Relaxed surfaces of NiTiPb (P-4m2)

Miller indices refer to the conventional cell with roughly a = 12.6 Å, c = 6.0 Å. A slab's termination, or an adsorbate's site, needn't be the most stable one. Unless it was free, the lattice is the bulk crystal's, which may come from another functional.

A (110) slab (36 Ni, 36 Pb and 36 Ti atoms), relaxed in PBEsol with the first 66 atoms held:
108
Lattice="5.9705 0 0 0 17.8884 0 0 0 32.5884" pbc="T T F"
Ti 1.494 1.498 11.841
Pb 4.469 1.483 11.814
Pb 1.506 4.472 11.822
Ti 4.479 4.472 11.822
Ti 1.494 7.446 11.803
Pb 4.469 7.461 11.83
Pb 1.502 10.428 11.83
Ti 4.477 10.443 11.803
Ti 1.492 13.416 11.822
Pb 4.465 13.416 11.822
Pb 1.502 16.405 11.814
Ti 4.477 16.39 11.841
Ni 5.958 3.007 13.287
Ni 2.983 5.966 13.316
Ni 0 8.944 13.306
Ni 2.988 11.923 13.316
Ni 0.013 14.882 13.287
Ni 2.985 0 13.361
Ti 4.402 1.544 14.75
Ti 1.494 4.453 14.796
Pb 4.469 4.48 14.811
Pb 1.486 7.449 14.799
Ti 4.473 7.457 14.807
Ti 1.498 10.432 14.807
Pb 4.484 10.44 14.799
Pb 1.502 13.409 14.811
Ti 4.477 13.436 14.796
Ti 1.568 16.344 14.75
Pb 1.301 1.433 14.862
Pb 4.669 16.456 14.862
Ni 2.985 0 16.294
Ni 2.985 2.933 16.294
Ni 0 5.956 16.294
Ni 2.985 8.944 16.294
Ni 0 11.933 16.294
Ni 2.985 14.955 16.294
Pb 4.669 1.433 17.727
Pb 1.301 16.456 17.727
Ti 1.568 1.544 17.838
Pb 1.502 4.48 17.778
Ti 4.477 4.453 17.793
Pb 4.484 7.449 17.79
Ti 1.498 7.457 17.782
Pb 1.486 10.44 17.79
Ti 4.473 10.432 17.782
Ti 1.494 13.436 17.793
Pb 4.469 13.409 17.778
Ti 4.402 16.344 17.838
Ni 2.985 0 19.227
Ni 0.013 3.007 19.301
Ni 2.988 5.966 19.273
Ni 0 8.944 19.283
Ni 2.983 11.923 19.273
Ni 5.958 14.882 19.301
Ti 4.477 1.498 20.747
Ti 1.494 16.39 20.747
Pb 1.502 1.483 20.774
Ti 1.492 4.472 20.766
Pb 4.465 4.472 20.766
Ti 4.477 7.446 20.786
Pb 1.502 7.461 20.759
Ti 1.494 10.443 20.786
Pb 4.469 10.428 20.759
Pb 1.506 13.416 20.766
Ti 4.479 13.416 20.766
Pb 4.469 16.405 20.774
Ni 0.297 2.967 7.608
Ni 2.757 5.993 7.591
Ni 5.903 14.896 7.6
Pb 4.502 4.497 8.641
Pb 1.678 13.271 8.631
Pb 1.817 1.25 8.716
Pb 1.18 7.64 8.682
Pb 4.459 10.457 8.688
Pb 4.257 16.585 8.67
Ti 4.232 7.42 8.95
Ti 1.497 10.453 8.949
Ti 4.79 1.626 8.973
Ti 1.514 4.496 8.961
Ti 4.604 13.477 8.973
Ti 1.282 16.212 8.989
Ni 3.041 2.994 10.314
Ni 5.932 5.965 10.332
Ni 2.942 8.933 10.319
Ni 0.03 11.941 10.326
Ni 2.981 14.902 10.31
Ni 0.01 17.881 10.328
Ni 5.95 0.032 22.261
Ni 3.021 2.962 22.262
Ni 0.028 5.942 22.257
Ni 2.935 8.937 22.277
Ni 5.903 12.007 22.29
Ni 2.952 14.93 22.28
Ti 3.786 11.024 23.344
Ti 1.648 1.405 23.61
Ti 4.421 4.575 23.621
Ti 1.719 7.289 23.633
Ti 1.552 13.312 23.642
Ti 4.267 16.621 23.598
Pb 1.5 4.405 23.916
Pb 1.26 16.259 23.924
Pb 4.691 1.703 23.952
Pb 4.671 7.468 23.975
Pb 0.74 10.224 24.083
Pb 4.553 13.717 24.067
Ni 3.084 9.36 24.693
Ni 2.956 0.041 25.006
Ni 2.741 11.885 25.11

A (110) slab (36 Ni, 36 Pb and 36 Ti atoms), relaxed in PBEsol with the first 54 atoms held:
108
Lattice="5.9705 0 0 0 17.8884 0 0 0 31.1559" pbc="T T F"
Pb 1.502 1.483 11.83
Ti 4.477 1.498 11.803
Ti 1.492 4.472 11.822
Pb 4.465 4.472 11.822
Ti 4.477 7.446 11.841
Pb 1.502 7.461 11.814
Ti 1.494 10.443 11.841
Pb 4.469 10.428 11.814
Pb 1.506 13.416 11.822
Ti 4.479 13.416 11.822
Ti 1.494 16.39 11.803
Pb 4.469 16.405 11.83
Ni 0 0 13.306
Ni 2.988 2.979 13.316
Ni 0.013 5.937 13.287
Ni 5.958 11.951 13.287
Ni 2.983 14.91 13.316
Ni 2.985 8.944 13.361
Ti 1.498 1.488 14.807
Pb 4.484 1.495 14.799
Pb 1.502 4.464 14.811
Ti 4.477 4.491 14.796
Ti 1.568 7.4 14.75
Ti 4.402 10.488 14.75
Ti 1.494 13.397 14.796
Pb 4.469 13.424 14.811
Pb 1.486 16.393 14.799
Ti 4.473 16.401 14.807
Pb 4.669 7.512 14.862
Pb 1.301 10.377 14.862
Ni 2.985 0 16.294
Ni 0 2.989 16.294
Ni 2.985 6.011 16.294
Ni 2.985 8.944 16.294
Ni 2.985 11.877 16.294
Ni 0 14.9 16.294
Pb 1.301 7.512 17.727
Pb 4.669 10.377 17.727
Pb 1.486 1.495 17.79
Ti 4.473 1.488 17.782
Ti 1.494 4.491 17.793
Pb 4.469 4.464 17.778
Ti 4.402 7.4 17.838
Ti 1.568 10.488 17.838
Pb 1.502 13.424 17.778
Ti 4.477 13.397 17.793
Ti 1.498 16.401 17.782
Pb 4.484 16.393 17.79
Ni 2.985 8.944 19.227
Ni 0 0 19.283
Ni 2.983 2.979 19.273
Ni 5.958 5.937 19.301
Ni 0.013 11.951 19.301
Ni 2.988 14.91 19.273
Ni 3.19 2.663 7.517
Ni 0.089 5.985 7.502
Ni 2.985 8.944 7.502
Ni 5.882 11.903 7.502
Ni 2.78 15.226 7.517
Ni 2.985 0 7.567
Pb 1.697 4.454 8.624
Pb 4.273 13.434 8.624
Pb 4.925 1.284 8.739
Pb 1.046 16.604 8.739
Pb 4.511 7.452 8.781
Pb 1.46 10.436 8.781
Ti 4.647 4.471 8.896
Ti 1.525 7.448 8.898
Ti 4.445 10.441 8.898
Ti 1.323 13.417 8.896
Ti 1.828 1.617 8.986
Ti 4.143 16.272 8.986
Ni 2.985 0 10.338
Ni 0.089 3.053 10.318
Ni 3.011 5.961 10.322
Ni 2.96 11.928 10.322
Ni 5.881 14.836 10.318
Ni 0 8.944 10.354
Pb 4.498 1.473 20.73
Pb 1.48 4.487 20.735
Pb 4.491 7.439 20.738
Pb 1.479 10.45 20.738
Pb 4.491 13.402 20.735
Pb 1.473 16.415 20.73
Ti 1.529 1.524 20.82
Ti 4.443 4.437 20.818
Ti 1.536 7.488 20.81
Ti 4.435 10.401 20.81
Ti 1.528 13.451 20.818
Ti 4.441 16.365 20.82
Ni 2.985 0 22.272
Ni 0.004 2.979 22.275
Ni 2.983 5.96 22.277
Ni 0 8.944 22.27
Ni 2.987 11.928 22.277
Ni 5.967 14.91 22.275
Ti 4.168 1.802 23.535
Ti 1.815 4.153 23.536
Ti 4.125 7.811 23.516
Ti 1.845 10.078 23.516
Ti 4.156 13.735 23.536
Ti 1.803 16.086 23.535
Pb 1.29 1.282 23.926
Pb 4.69 4.683 23.921
Pb 1.257 7.221 23.916
Pb 4.713 10.668 23.916
Pb 1.281 13.206 23.921
Pb 4.681 16.607 23.926

A (100) slab (18 Ni, 18 Pb and 18 Ti atoms), relaxed in PBEsol with the first 18 atoms held:
54
Lattice="5.9705 0 0 0 12.649 0 0 0 25.3231" pbc="T T F"
Ni 0.013 0 11.602
Pb 1.502 2.119 11.567
Ti 4.477 2.089 11.558
Ni 0 4.211 11.561
Pb 1.486 6.325 11.56
Ti 4.473 6.325 11.571
Ni 0 8.438 11.561
Pb 1.502 10.53 11.567
Ti 4.477 10.56 11.558
Ti 1.492 0 13.675
Pb 4.465 0 13.675
Ni 2.988 2.112 13.675
Ti 1.498 4.221 13.675
Pb 4.484 4.21 13.675
Ni 2.985 6.325 13.675
Ti 1.498 8.428 13.675
Pb 4.484 8.439 13.675
Ni 2.988 10.537 13.675
Pb 1.678 6.325 7.008
Pb 1.326 2.042 7.188
Pb 1.326 10.607 7.188
Ti 4.347 2.169 7.426
Ti 4.347 10.48 7.426
Ni 2.929 0 7.546
Ni 5.937 4.262 7.455
Ti 4.6 6.325 7.524
Ni 5.937 8.387 7.455
Pb 4.727 0 9.364
Ni 2.975 2.048 9.384
Ti 1.45 4.26 9.391
Ni 2.96 6.325 9.418
Ti 1.45 8.389 9.391
Ni 2.975 10.601 9.384
Pb 4.416 4.196 9.513
Pb 4.416 8.453 9.513
Ti 1.556 0 9.575
Pb 1.436 2.109 15.725
Pb 1.436 6.325 15.729
Pb 1.436 10.54 15.725
Ni 5.959 0 15.812
Ti 4.429 2.108 15.841
Ni 5.962 4.216 15.818
Ti 4.428 6.325 15.838
Ni 5.962 8.433 15.818
Ti 4.429 10.541 15.841
Ti 1.668 0 17.688
Ni 3.046 2.108 17.747
Ti 1.67 4.216 17.691
Ni 3.049 6.325 17.747
Ti 1.67 8.433 17.691
Ni 3.046 10.541 17.747
Pb 4.71 0 18.21
Pb 4.711 4.216 18.213
Pb 4.711 8.433 18.213

A (001) slab (36 Ni, 36 Pb and 36 Ti atoms), relaxed in PBEsol with the first 44 atoms held:
108
Lattice="12.649 0 0 0 12.649 0 0 0 26.641" pbc="T T F"
Pb 6.325 0 11.815
Ti 4.208 2.089 11.827
Ti 8.441 2.089 11.827
Ti 0 2.184 11.752
Pb 2.119 4.217 11.819
Pb 6.325 4.21 11.834
Pb 10.53 4.217 11.819
Ti 0 6.325 11.829
Ti 4.221 6.325 11.823
Ti 8.428 6.325 11.823
Pb 2.119 8.432 11.819
Pb 6.325 8.439 11.834
Pb 10.53 8.432 11.819
Ti 0 10.465 11.752
Ti 4.208 10.56 11.827
Ti 8.441 10.56 11.827
Pb 2.026 0 12.019
Pb 10.623 0 12.019
Ni 4.252 0 13.333
Ni 8.397 0 13.333
Ni 4.211 4.211 13.32
Ni 8.438 4.211 13.32
Ni 0 4.252 13.308
Ni 0 8.397 13.308
Ni 4.211 8.438 13.32
Ni 8.438 8.438 13.32
Pb 0 2.026 14.622
Pb 0 10.623 14.622
Ti 6.325 0 14.812
Pb 4.217 2.119 14.822
Pb 8.432 2.119 14.822
Ti 2.089 4.208 14.814
Ti 6.325 4.221 14.818
Ti 10.56 4.208 14.814
Pb 0 6.325 14.826
Pb 4.21 6.325 14.807
Pb 8.439 6.325 14.807
Ti 2.089 8.441 14.814
Ti 6.325 8.428 14.818
Ti 10.56 8.441 14.814
Pb 4.217 10.53 14.822
Pb 8.432 10.53 14.822
Ti 2.184 0 14.889
Ti 10.465 0 14.889
Ni 4.349 0.053 7.626
Ni 8.461 4.379 7.614
Ni 8.241 12.443 7.627
Pb 12.627 2.292 8.519
Pb 0.012 6.271 8.65
Pb 4.172 10.361 8.631
Pb 0.057 10.641 8.618
Pb 8.418 2.081 8.69
Pb 4.255 2.373 8.691
Pb 4.172 6.277 8.681
Pb 8.463 6.676 8.685
Pb 8.421 10.181 8.718
Ti 2.079 4.251 8.943
Ti 6.28 12.605 8.95
Ti 2.319 0.03 9.032
Ti 6.465 4.306 8.971
Ti 10.443 4.278 8.959
Ti 2.015 8.41 8.988
Ti 6.1 8.359 8.983
Ti 10.862 8.47 9.003
Ti 10.377 12.552 9.02
Ni 12.645 0.255 10.156
Ni 2.089 2.074 10.326
Ni 6.338 2.13 10.332
Ni 10.556 2.054 10.308
Ni 2.088 6.329 10.336
Ni 6.333 6.328 10.34
Ni 10.551 6.34 10.315
Ni 6.289 10.509 10.319
Ni 2.131 10.575 10.351
Ni 10.541 10.563 10.354
Ni 2.06 2.097 16.338
Ni 6.331 2.082 16.316
Ni 10.564 2.109 16.3
Ni 2.121 6.272 16.308
Ni 6.349 6.343 16.325
Ni 10.503 6.332 16.303
Ni 2.066 10.538 16.316
Ni 6.317 10.506 16.325
Ni 10.591 10.538 16.31
Ni 0.212 0.119 16.428
Ti 8.366 1.766 17.65
Ti 12.566 5.92 17.569
Ti 0.058 10.76 17.648
Ti 4.33 2.237 17.709
Ti 12.549 2.266 17.671
Ti 4.222 6.3 17.692
Ti 8.52 6.636 17.65
Ti 4.106 10.354 17.694
Ti 8.471 10.553 17.668
Pb 6.703 4.225 17.922
Pb 2.134 4.169 18.022
Pb 10.159 4.173 17.972
Pb 1.778 8.329 17.952
Pb 6.304 8.449 17.98
Pb 10.891 8.44 17.972
Pb 6.206 12.56 17.985
Pb 10.55 12.644 18.048
Pb 2.335 0.046 18.105
Ni 4.441 4.329 19.036
Ni 4.033 8.285 19.062
Ni 8.604 8.571 19.058
Ni 12.462 4.371 19.154
Ni 12.612 7.032 19.418

A (101) slab (36 Ni, 36 Pb and 36 Ti atoms), relaxed in PBEsol with the first 46 atoms held:
108
Lattice="12.649 0 0 0 13.9873 0 0 0 25.0553" pbc="T T F"
Ni 2.074 1.947 10.489
Ni 6.325 1.912 10.503
Ni 10.575 1.947 10.489
Ni 0 8.948 10.5
Ni 4.211 8.905 10.506
Ni 8.438 8.905 10.506
Ti 2.184 4.428 10.886
Ti 10.465 4.428 10.886
Ti 6.325 4.46 10.954
Ti 0 11.453 10.953
Ti 4.221 11.456 10.958
Ti 8.428 11.456 10.958
Pb 4.217 2.54 11.85
Pb 8.432 2.54 11.85
Pb 6.325 9.538 11.851
Pb 2.119 9.551 11.862
Pb 10.53 9.551 11.862
Pb 0 2.709 11.992
Ni 4.252 5.092 12.292
Ni 8.397 5.092 12.292
Ni 2.112 12.092 12.306
Ni 6.325 12.091 12.304
Ni 10.537 12.092 12.306
Ti 2.089 0.654 12.749
Ti 10.56 0.654 12.749
Ti 6.325 0.641 12.751
Ti 4.208 7.624 12.763
Ti 8.441 7.624 12.763
Ti 0 7.741 12.79
Pb 2.026 5.652 13.48
Pb 10.623 5.652 13.48
Pb 0 12.722 13.641
Pb 6.325 5.74 13.665
Pb 4.21 12.731 13.659
Pb 8.439 12.731 13.659
Ni 0 1.257 14.13
Ni 4.211 1.289 14.101
Ni 8.438 1.289 14.101
Ni 2.074 8.247 14.118
Ni 10.575 8.247 14.118
Ni 6.325 8.28 14.099
Ti 4.208 3.845 14.546
Ti 8.441 3.845 14.546
Ti 6.325 10.823 14.547
Ti 2.089 10.814 14.556
Ti 10.56 10.814 14.556
Ti 0 5.029 7.592
Pb 6.325 2.582 7.748
Pb 0 9.548 7.706
Pb 2.015 2.864 7.779
Pb 10.634 2.864 7.779
Pb 4.187 9.529 7.771
Pb 8.462 9.529 7.771
Ni 6.325 5.262 8.816
Ni 1.992 5.45 8.771
Ni 10.657 5.45 8.771
Ni 0 12.156 8.792
Ni 4.197 12.165 8.822
Ni 8.452 12.165 8.822
Ti 1.983 7.997 9.125
Ti 10.666 7.997 9.125
Ti 2.089 10.697 9.147
Ti 6.325 10.716 9.114
Ti 10.56 10.697 9.147
Ti 0 1.247 9.215
Ti 4.151 1.16 9.185
Ti 8.498 1.16 9.185
Ti 4.251 3.779 9.161
Ti 8.398 3.779 9.161
Ti 6.325 8.077 9.219
Ni 0 3.698 9.545
Pb 2.071 13.381 9.949
Pb 6.325 13.388 9.918
Pb 10.578 13.381 9.949
Pb 4.187 6.399 9.976
Pb 8.462 6.399 9.976
Pb 0 6.284 10.378
Ti 0 3.841 14.599
Pb 2.108 2.015 15.519
Pb 6.325 1.972 15.484
Pb 10.541 2.015 15.519
Pb 4.242 9.013 15.506
Pb 8.407 9.013 15.506
Pb 0 8.821 15.715
Ni 2.056 4.608 15.849
Ni 10.593 4.608 15.849
Ni 0 6.125 15.757
Ni 6.325 4.503 15.878
Ni 0 11.428 15.855
Ni 4.21 11.55 15.884
Ni 8.439 11.55 15.884
Ti 2.305 6.944 16.157
Ti 10.344 6.944 16.157
Ti 6.325 6.942 16.302
Ti 0 13.962 16.314
Ti 4.204 13.972 16.337
Ti 8.445 13.972 16.337
Pb 4.211 4.955 17.314
Pb 8.438 4.955 17.314
Pb 2.095 12.023 17.286
Pb 6.325 12.025 17.294
Pb 10.554 12.023 17.286
Ni 1.994 0.532 17.572
Ni 6.325 0.533 17.564
Ni 10.655 0.532 17.572
Ni 4.393 7.476 17.551
Ni 8.256 7.476 17.551
Pb 0 4.31 17.671

A (100) slab (36 Ni, 36 Pb and 36 Ti atoms), relaxed in PBEsol:
108
Lattice="5.9705 0 0 0 25.2981 0 0 0 27.349" pbc="T T F"
Pb 1.679 6.19 7.072
Pb 1.686 10.399 7.144
Pb 1.338 2.004 7.241
Ni 0.023 8.296 7.548
Ni 5.898 4.134 7.586
Ti 4.589 6.202 7.606
Ti 4.638 10.427 7.64
Ti 4.261 2.101 7.682
Ni 2.69 25.15 7.738
Pb 4.68 16.949 9.031
Pb 4.573 12.768 9.149
Pb 4.66 21.233 9.103
Ti 1.418 8.334 9.438
Ni 3.04 10.535 9.449
Ti 1.575 12.498 9.436
Ni 3.004 14.824 9.447
Pb 4.728 25.261 9.401
Ti 1.43 4.209 9.516
Ni 2.919 6.258 9.487
Ni 3.044 19.084 9.504
Ni 2.929 23.31 9.487
Ni 2.957 2.103 9.598
Pb 4.394 8.341 9.578
Ti 1.659 16.933 9.565
Ti 1.638 21.263 9.577
Ti 1.621 0.086 9.717
Pb 4.421 4.197 9.678
Ni 5.94 12.599 11.41
Pb 1.392 14.725 11.437
Ti 4.393 14.809 11.356
Ni 0 16.901 11.391
Ti 4.402 19.039 11.396
Pb 1.479 10.485 11.524
Ti 4.475 10.552 11.528
Pb 1.408 19.058 11.505
Ni 5.942 21.171 11.48
Pb 1.477 6.301 11.638
Ni 5.945 8.404 11.623
Ti 4.435 23.226 11.564
Ni 5.918 0.035 11.715
Ti 4.421 2.085 11.732
Pb 1.444 2.165 11.732
Ni 5.92 4.232 11.741
Ti 4.457 6.312 11.706
Pb 1.463 23.252 11.657
Pb 4.438 12.672 13.527
Ni 2.936 14.779 13.513
Ti 1.47 16.892 13.525
Pb 4.448 16.884 13.493
Ni 2.968 10.555 13.619
Ti 1.461 12.659 13.562
Ni 2.947 18.998 13.584
Pb 4.464 21.103 13.609
Ti 1.482 8.446 13.694
Pb 4.464 8.454 13.74
Ti 1.482 21.095 13.655
Ni 2.968 23.204 13.73
Ti 1.461 0.01 13.787
Pb 4.438 0.023 13.822
Ni 2.936 2.13 13.836
Ti 1.47 4.243 13.824
Ni 2.947 6.349 13.766
Pb 4.448 4.235 13.856
Ni 5.918 12.684 15.634
Ti 4.421 14.734 15.617
Pb 1.444 14.814 15.617
Ni 5.92 16.881 15.608
Ti 4.457 18.961 15.643
Pb 1.463 10.603 15.692
Pb 1.477 18.95 15.711
Ni 5.945 21.053 15.726
Pb 1.408 6.409 15.844
Ti 4.435 10.577 15.785
Pb 1.479 23.134 15.825
Ti 4.475 23.201 15.821
Pb 1.392 2.076 15.912
Ni 5.942 8.522 15.869
Ni 5.94 25.248 15.939
Ti 4.393 2.16 15.993
Ni 0 4.252 15.958
Ti 4.402 6.39 15.953
Ti 1.621 12.735 17.632
Pb 4.421 16.846 17.671
Ti 1.659 4.284 17.784
Ni 3.044 6.435 17.845
Ti 1.638 8.614 17.772
Ni 2.957 14.752 17.751
Ti 1.43 16.858 17.833
Pb 4.394 20.99 17.772
Ni 3.004 2.175 17.902
Ni 2.929 10.661 17.862
Pb 4.728 12.612 17.948
Ni 2.919 18.907 17.862
Ti 1.418 20.983 17.911
Ni 3.04 23.184 17.9
Ti 1.575 25.147 17.913
Pb 4.573 0.119 18.2
Pb 4.66 8.584 18.246
Pb 4.68 4.3 18.318
Ni 2.69 12.501 19.611
Ti 4.261 14.75 19.667
Ti 4.589 18.851 19.743
Ti 4.638 23.077 19.709
Ni 5.898 16.783 19.763
Ni 0.023 20.945 19.801
Pb 1.338 14.654 20.108
Pb 1.686 23.049 20.205
Pb 1.679 18.839 20.277
